Relaxed surfaces of ZrTa2Si2C2 (R-3m)

Miller indices refer to the conventional cell with roughly a = 3.2 Å, c = 32.5 Å. A slab's termination, or an adsorbate's site, needn't be the most stable one. Unless it was free, the lattice is the bulk crystal's, which may come from another functional.

A (0001) slab (4 C, 4 Si, 4 Ta and 2 Zr atoms), relaxed in RPBE:
14
Lattice="3.1788 0 0 0 5.5058 0 0 0 24.4339" pbc="T T F"
Si 1.582 3.157 7.395
Si 3.172 5.117 7.522
Ta 3.172 1.855 9.488
Ta 1.582 4.611 9.674
C 1.582 0.973 10.726
C 3.172 3.661 10.786
Zr 3.172 0.021 12.226
Zr 1.582 2.774 12.226
C 3.172 1.888 13.666
C 1.582 4.576 13.726
Ta 1.582 0.937 14.778
Ta 3.172 3.694 14.963
Si 3.172 0.432 16.929
Si 1.582 2.391 17.056

A (0001) slab with CO added as an adsorbate (9 C, 1 O, 8 Si, 8 Ta and 4 Zr atoms), relaxed in RPBE with the first 16 atoms held:
30
Lattice="3.1788 5.5058 0 -3.1788 5.5058 0 0 0 24.4339" pbc="T T F"
Si -1.596 3.157 6.145
Si 1.582 3.157 6.145
Si -0.007 5.117 6.272
Si -0.007 10.622 6.272
Ta -0.007 1.855 8.238
Ta -0.007 7.361 8.238
Ta -1.596 4.611 8.424
Ta 1.582 4.611 8.424
C -0.007 3.661 9.536
C -1.596 6.479 9.476
C 1.582 6.479 9.476
C -0.007 9.167 9.536
Zr -0.007 0.021 10.976
Zr -1.596 2.774 10.976
Zr 1.582 2.774 10.976
Zr -0.007 5.527 10.976
C -0.007 1.877 12.42
C -1.58 4.603 12.444
C 1.566 4.603 12.444
C -0.007 7.361 12.419
Ta -0.007 3.673 13.628
Ta -1.599 6.457 13.61
Ta 1.584 6.457 13.61
Ta -0.007 9.223 13.622
Si -1.525 8.219 15.68
Si 1.514 8.218 15.68
Si -0.007 10.996 15.705
Si -0.007 6.262 15.834
C -0.006 3.614 16.039
O -0.006 4.83 16.776

A (0001) slab (8 C, 8 Si, 8 Ta and 4 Zr atoms), relaxed in RPBE with the first 16 atoms held:
28
Lattice="3.1788 5.5058 0 -3.1788 5.5058 0 0 0 24.4339" pbc="T T F"
Si -1.596 3.157 6.145
Si 1.582 3.157 6.145
Si -0.007 5.117 6.272
Si -0.007 10.622 6.272
Ta -0.007 1.855 8.238
Ta -0.007 7.361 8.238
Ta -1.596 4.611 8.424
Ta 1.582 4.611 8.424
C -0.007 3.661 9.536
C -1.596 6.479 9.476
C 1.582 6.479 9.476
C -0.007 9.167 9.536
Zr -0.007 0.021 10.976
Zr -1.596 2.774 10.976
Zr 1.582 2.774 10.976
Zr -0.007 5.527 10.976
C -1.581 4.626 12.431
C 1.568 4.627 12.431
C -0.007 7.34 12.42
C -0.007 1.854 12.465
Ta -0.008 3.664 13.599
Ta -0.009 9.189 13.554
Ta -1.59 6.441 13.656
Ta 1.574 6.441 13.659
Si -0.039 7.258 15.75
Si 0.023 10.913 15.731
Si -1.582 3.519 15.804
Si 1.568 3.584 15.808
